Relaxed structures: Fr2PdBr6

One point defect at a time was put into Fr2PdBr6: Br vacancy; Fr vacancy. The perfect cell has 36 atoms. Its lattice was held, and the atoms relaxed.

Fr2PdBr6 (Fm-3m), relaxed in r2SCAN+D3(BJ)-ATM:
{"group": "Fm-3m", "cell": {"a": 10.796}, "sites": [["Br", "24e", 0, 0, 0.2312], ["Fr", "8c", 0.25, 0.25, 0.25], ["Pd", "4a", 0, 0, 0]]}

A neutral Br vacancy in Fr2PdBr6 (Fm-3m), 36-atom cell, spin-polarized, relaxed in r2SCAN:
{"group": "P4mm", "cell": {"a": 10.936, "c": 10.936}, "sites": [["Br", "1a", 0, 0, 0.2283], ["Br", "1a", 0, 0, 0.7717], ["Br", "1b", 0.5, 0.5, 0.7505], ["Br", "2c", 0, 0.5, 0.2698], ["Br", "2c", 0, 0.5, 0.7269], ["Br", "4e", 0, 0.2283, 0.9998], ["Br", "4e", 0, 0.2714, 0.5], ["Br", "4f", 0.2287, 0.5, 0.499], ["Br", "4f", 0.2743, 0.5, 0.0079], ["Fr", "4d", 0.2466, 0.2466, 0.2501], ["Fr", "4d", 0.2527, 0.2527, 0.7529], ["Pd", "1a", 0, 0, 0.9995], ["Pd", "1b", 0.5, 0.5, 0.9897], ["Pd", "2c", 0, 0.5, 0.4985]]}

A neutral Br vacancy in Fr2PdBr6 (Fm-3m), 36-atom cell, spin-polarized, relaxed in PBEsol:
{"group": "P4mm", "cell": {"a": 10.724, "c": 10.724}, "sites": [["Br", "1a", 0, 0, 0.2315], ["Br", "1a", 0, 0, 0.7699], ["Br", "1b", 0.5, 0.5, 0.7475], ["Br", "2c", 0, 0.5, 0.2678], ["Br", "2c", 0, 0.5, 0.7294], ["Br", "4e", 0, 0.2307, 0.0004], ["Br", "4e", 0, 0.2692, 0.4999], ["Br", "4f", 0.2312, 0.5, 0.4995], ["Br", "4f", 0.2722, 0.5, 0.0071], ["Fr", "4d", 0.247, 0.247, 0.2502], ["Fr", "4d", 0.2522, 0.2522, 0.7528], ["Pd", "1a", 0, 0, 0.0003], ["Pd", "1b", 0.5, 0.5, 0.9886], ["Pd", "2c", 0, 0.5, 0.4987]]}

A neutral Br vacancy in Fr2PdBr6 (Fm-3m), 36-atom cell, spin-polarized, relaxed in r2SCAN+D3(BJ)-ATM:
{"group": "P4mm", "cell": {"a": 10.796, "c": 10.796}, "sites": [["Br", "1a", 0, 0, 0.2314], ["Br", "1a", 0, 0, 0.7691], ["Br", "1b", 0.5, 0.5, 0.7474], ["Br", "2c", 0, 0.5, 0.2674], ["Br", "2c", 0, 0.5, 0.7299], ["Br", "4e", 0, 0.2311, 0.0003], ["Br", "4e", 0, 0.2687, 0.5001], ["Br", "4f", 0.2314, 0.5, 0.4992], ["Br", "4f", 0.2716, 0.5, 0.0075], ["Fr", "4d", 0.2477, 0.2477, 0.2502], ["Fr", "4d", 0.2521, 0.2521, 0.7528], ["Pd", "1a", 0, 0, 0.9998], ["Pd", "1b", 0.5, 0.5, 0.9892], ["Pd", "2c", 0, 0.5, 0.4989]]}

A neutral Fr vacancy in Fr2PdBr6 (Fm-3m), 36-atom cell, spin-polarized, relaxed in r2SCAN:
{"group": "P-43m", "cell": {"a": 10.936}, "sites": [["Br", "12i", 0.0238, 0.2504, 0.7496], ["Br", "12i", 0.2507, 0.2507, 0.5203], ["Fr", "1b", 0.5, 0.5, 0.5], ["Fr", "3c", 0, 0.5, 0.5], ["Fr", "3d", 0, 0, 0.5], ["Pd", "4e", 0.251, 0.251, 0.749]]}

A neutral Fr vacancy in Fr2PdBr6 (Fm-3m), 36-atom cell, spin-polarized, relaxed in PBEsol:
{"group": "P-43m", "cell": {"a": 10.724}, "sites": [["Br", "12i", 0.0213, 0.2503, 0.7497], ["Br", "12i", 0.2506, 0.2506, 0.5181], ["Fr", "1b", 0.5, 0.5, 0.5], ["Fr", "3c", 0, 0.5, 0.5], ["Fr", "3d", 0, 0, 0.5], ["Pd", "4e", 0.2509, 0.2509, 0.7491]]}

A neutral Fr vacancy in Fr2PdBr6 (Fm-3m), 36-atom cell, spin-polarized, relaxed in r2SCAN+D3(BJ)-ATM (doubtful):
{"group": "P-43m", "cell": {"a": 10.796}, "sites": [["Br", "12i", 0.0205, 0.2495, 0.7505], ["Br", "12i", 0.2505, 0.2505, 0.5177], ["Fr", "1b", 0.5, 0.5, 0.5], ["Fr", "3c", 0, 0.5, 0.5], ["Fr", "3d", 0, 0, 0.5], ["Pd", "4e", 0.2505, 0.2505, 0.7495]]}
